Relaxed structures: I4/mmm Ba2ZrS4(001) on P3221 SiO2(01-11)

4 cells of Ba2ZrS4(001) on 3 of SiO2(01-11), with [100] along [10-1-1]; the film is strained by +4.3% and −2.5% in the plane and −0.2% along its normal. The learned potential PET-MAD placed the film on the substrate, for up to three pairs of terminations. DFT then relaxed up to 6 Å on each side of the interface, with the rest of the substrate held and the rest of the film rigid, and the same atoms of each slab alone.

The interface (24 Ba, 108 O, 48 S, 54 Si and 12 Zr atoms), relaxed in r2SCAN+rVV10:
246
Lattice="7.311 6.8404 0 -7.311 6.8404 0 0 0 56" pbc="T T F"
O -1.329 5.478 7.261
O 3.545 5.478 7.261
O 1.108 12.318 7.261
O -3.066 3.472 8.06
O 1.808 3.472 8.06
O -0.629 10.313 8.06
Si -2.143 4.816 8.375
Si 2.731 4.816 8.375
Si 0.294 11.656 8.375
O -0.113 1.616 8.525
O -2.55 8.456 8.525
O 2.324 8.456 8.525
Si 1.31 2.265 8.945
Si -1.127 9.106 8.945
Si 3.747 9.106 8.945
O -5.008 7.83 9.074
O -0.134 7.83 9.074
O 4.74 7.83 9.074
O -3.228 5.864 9.164
O 1.646 5.864 9.164
Si -3.504 7.403 9.23
Si 1.37 7.403 9.23
Si 6.244 7.403 9.23
O -0.791 12.705 9.164
O -1.294 4.306 9.733
O 3.58 4.306 9.733
O 1.143 11.146 9.733
O 1.1 2.708 10.506
O -1.337 9.549 10.506
O 3.537 9.549 10.506
O -0.722 0.84 11.176
O -3.159 7.68 11.176
O 1.715 7.68 11.176
Si -1.28 4.703 11.264
Si 3.594 4.703 11.264
Si 1.157 11.543 11.264
O -5.162 5.973 11.548
O -0.288 5.973 11.548
O 4.586 5.973 11.548
Si 0.173 2.236 11.698
Si -2.264 9.077 11.698
Si 2.61 9.077 11.698
O -2.695 5.136 11.899
O 2.179 5.136 11.899
O -0.258 11.976 11.899
O -0.857 3.386 12.127
Si -3.714 6.329 12.118
Si 1.16 6.329 12.118
Si 6.034 6.329 12.118
O -3.294 10.226 12.127
O 1.58 10.226 12.127
O 1.107 1.922 12.954
O -1.33 8.762 12.954
O 3.544 8.762 12.954
O -3.767 6.646 13.694
O 1.107 6.646 13.694
O 5.981 6.646 13.694
Si 1.132 2.183 14.549
Si -1.305 9.024 14.549
Si 3.569 9.024 14.549
O -0.762 5.115 14.697
O 4.112 5.115 14.697
O 1.675 11.955 14.697
O -2.782 3.445 14.87
O 2.092 3.444 14.87
O -0.345 10.285 14.87
Si -4.701 6.402 14.985
Si 0.173 6.402 14.985
Si 5.047 6.402 14.985
O -0.345 2.519 15.1
O -2.782 9.36 15.1
O 2.092 9.36 15.1
O -5.636 7.689 15.272
O -0.762 7.689 15.272
O 4.112 7.689 15.272
Si -1.305 3.78 15.42
Si 3.569 3.78 15.42
Si 1.132 10.621 15.42
O -3.767 6.158 16.275
O 1.107 6.158 16.275
O 5.981 6.158 16.275
O -1.33 4.042 17.016
O 3.544 4.042 17.016
O 1.107 10.882 17.016
Si -3.742 6.419 17.871
Si 1.132 6.419 17.871
Si 6.006 6.419 17.871
O 1.675 2.51 18.019
O -0.762 9.351 18.019
O 4.112 9.351 18.019
O -0.345 0.84 18.191
O -2.782 7.68 18.191
O 2.092 7.68 18.191
Si -2.264 3.797 18.306
Si 2.61 3.797 18.306
Si 0.173 10.638 18.306
O -5.219 6.755 18.421
O -0.345 6.755 18.421
O 4.529 6.755 18.421
O -3.199 5.085 18.593
O 1.675 5.085 18.593
O -0.762 11.925 18.593
Si 1.132 1.176 18.742
Si -1.305 8.016 18.742
Si 3.569 8.016 18.742
O -1.33 3.553 19.597
O 3.544 3.553 19.597
O 1.107 10.393 19.597
O 1.107 1.437 20.337
O -1.33 8.277 20.337
O 3.544 8.277 20.337
Si -1.31 3.816 21.198
Si 3.622 3.851 21.192
Si 1.181 10.652 21.203
O 1.628 6.778 21.34
O -5.194 5.098 21.504
O -0.323 5.06 21.486
O 4.635 5.078 21.475
O 6.717 6.713 21.551
O -3.177 6.753 21.565
Si 2.639 8.002 21.623
Si 0.242 1.248 21.701
O 2.152 4.21 21.738
Si -2.232 8.058 21.668
O -2.775 4.16 21.761
O -0.287 10.945 21.797
O -0.808 2.458 21.884
O 1.79 9.345 21.927
O -3.163 9.351 21.917
Si 1.134 5.423 22.073
Si -3.753 5.373 22.188
Si -1.238 12.209 22.166
O 3.732 7.61 22.749
O -1.222 7.891 22.915
O 1.198 1.302 23.001
O 1.093 5.666 23.657
O -3.887 5.422 23.796
O -1.345 12.363 23.761
Si 3.645 7.954 24.316
Si -1.256 8.031 24.514
O 2.08 8.253 24.526
Si 1.097 1.238 24.63
O -0.822 4.168 24.559
O 4.498 9.274 24.67
O 4.104 4.095 24.866
Si 0.215 5.369 24.992
O -5.959 6.533 24.995
O -0.305 9.23 25.014
Si -4.814 5.374 25.139
Si 5.101 5.373 25.126
O -2.749 8.308 25.084
O -0.382 1.651 25.165
O -0.811 6.655 25.228
O 4.134 6.721 25.236
O 1.66 10.791 25.23
O 2.153 2.298 25.292
Si -1.419 2.903 25.36
Si 1.256 9.233 25.492
Si -3.628 9.583 25.641
O 1.032 5.117 26.3
O -4.109 5.561 26.534
O -1.404 12.217 26.488
S -1.82 3.345 27.381
S 1.526 8.529 27.444
Ba -2.302 6.704 27.626
S -3.193 9.751 27.695
Ba 0.669 11.453 27.792
Ba 4.77 7.223 27.971
S -6.483 7.578 28.134
Ba 1.144 3.749 28.267
S -4.376 5.588 30.323
S -0.729 5.567 30.332
S 2.86 5.647 30.282
S -0.845 8.985 30.43
Zr -6.296 7.283 30.475
S 2.866 9.02 30.541
S -0.899 12.385 30.459
Zr -2.703 10.655 30.636
S -0.879 2.153 30.676
Zr -2.615 3.851 30.681
Zr 1.019 7.377 30.657
S -4.522 9.035 30.761
Ba 0.992 3.889 32.73
Ba -2.664 7.309 32.73
Ba 4.647 7.309 32.73
Ba 0.992 10.729 32.73
S -2.669 3.886 33.08
S -6.324 7.306 33.08
S 0.987 7.306 33.08
S -2.669 10.727 33.08
S 0.989 3.884 35.8
S -2.666 7.304 35.8
S 4.645 7.304 35.8
S 0.989 10.724 35.8
Ba -2.667 3.888 36.15
Ba -6.323 7.309 36.15
Ba 0.988 7.309 36.15
Ba -2.667 10.729 36.15
S -0.842 2.18 38.372
Zr 0.989 3.89 38.373
S -4.497 5.601 38.372
S -0.838 5.6 38.372
S 2.814 5.601 38.372
Zr -2.666 7.31 38.373
Zr 4.645 7.31 38.373
S -4.494 9.02 38.372
S -0.842 9.021 38.372
S 2.817 9.02 38.372
Zr 0.989 10.73 38.373
S -0.838 12.44 38.372
Ba -2.664 3.889 40.595
Ba -6.319 7.309 40.595
Ba 0.992 7.309 40.595
Ba -2.664 10.729 40.595
S 0.986 3.886 40.944
S -2.669 7.306 40.944
S 4.642 7.306 40.944
S 0.987 10.727 40.944
S -2.666 3.884 43.665
S -6.322 7.304 43.665
S 0.989 7.304 43.665
S -2.666 10.724 43.665
Ba 0.988 3.888 44.015
Ba -2.667 7.309 44.015
Ba 4.644 7.309 44.015
Ba 0.988 10.729 44.015
S -0.834 2.175 46.236
S -4.49 5.595 46.236
S -0.834 5.597 46.235
S 2.821 5.595 46.236
S -4.489 9.017 46.235
S -0.834 9.015 46.236
S 2.822 9.017 46.235
S -0.834 12.437 46.235
Zr -2.654 3.89 46.271
Zr -6.309 7.31 46.271
Zr 1.002 7.31 46.271
Zr -2.654 10.73 46.271
Ba 1.007 3.887 48.355
Ba -2.648 7.307 48.355
Ba 4.663 7.307 48.355
Ba 1.007 10.727 48.355
S -2.679 3.881 48.799
S -6.334 7.301 48.799
S 0.977 7.301 48.799
S -2.679 10.721 48.799

The strained slab of I4/mmm Ba2ZrS4(001) alone (24 Ba, 48 S and 12 Zr atoms), relaxed in r2SCAN+rVV10:
84
Lattice="7.311 6.8404 0 -7.311 6.8404 0 0 0 34.56" pbc="T T F"
S -2.426 3.86 6.85
S -6.567 7.276 6.85
S 0.745 7.275 6.85
S -2.429 10.701 6.849
Ba 0.794 3.864 7.276
Ba -2.471 7.279 7.276
Ba 4.84 7.28 7.275
Ba 0.792 10.704 7.276
S -4.492 5.575 9.312
S 2.819 5.575 9.313
S -4.499 8.994 9.311
S 2.812 8.995 9.31
Zr -2.67 3.862 9.377
Zr -6.321 7.282 9.377
Zr 0.99 7.282 9.378
Zr -2.671 10.702 9.377
S -0.842 2.149 9.507
S -0.838 5.568 9.509
S -0.842 8.989 9.506
S -0.838 12.409 9.509
Ba 0.989 3.861 11.634
Ba -2.666 7.281 11.634
Ba 4.645 7.281 11.634
Ba 0.99 10.701 11.634
S -2.671 3.859 11.984
S -6.327 7.279 11.984
S 0.984 7.279 11.984
S -2.671 10.699 11.984
S 0.987 3.856 14.704
S -2.668 7.276 14.704
S 4.643 7.276 14.704
S 0.987 10.697 14.704
Ba -2.669 3.861 15.055
Ba -6.325 7.281 15.055
Ba 0.986 7.281 15.055
Ba -2.669 10.701 15.055
S -0.844 2.153 17.276
Zr 0.987 3.862 17.278
S -4.5 5.573 17.276
S -0.841 5.572 17.276
S 2.812 5.573 17.276
Zr -2.669 7.282 17.278
Zr 4.642 7.282 17.278
S -4.496 8.992 17.276
S -0.844 8.993 17.276
S 2.815 8.992 17.276
Zr 0.987 10.703 17.278
S -0.841 12.412 17.276
Ba -2.666 3.861 19.499
Ba -6.322 7.281 19.499
Ba 0.989 7.281 19.499
Ba -2.666 10.701 19.499
S 0.984 3.859 19.849
S -2.671 7.279 19.849
S 4.64 7.279 19.849
S 0.984 10.699 19.849
S -2.668 3.856 22.569
S -6.324 7.276 22.569
S 0.987 7.276 22.569
S -2.668 10.697 22.569
Ba 0.986 3.861 22.919
Ba -2.669 7.281 22.919
Ba 4.642 7.281 22.919
Ba 0.986 10.701 22.919
S -0.837 2.147 25.14
S -4.492 5.567 25.14
S -0.836 5.569 25.139
S 2.819 5.567 25.14
S -4.491 8.989 25.139
S -0.837 8.988 25.14
S 2.82 8.989 25.139
S -0.836 12.409 25.139
Zr -2.656 3.862 25.176
Zr -6.311 7.282 25.176
Zr 1 7.282 25.176
Zr -2.656 10.702 25.176
Ba 1.005 3.859 27.26
Ba -2.651 7.279 27.26
Ba 4.66 7.279 27.26
Ba 1.005 10.7 27.26
S -2.681 3.853 27.703
S -6.336 7.273 27.703
S 0.975 7.273 27.703
S -2.681 10.693 27.703
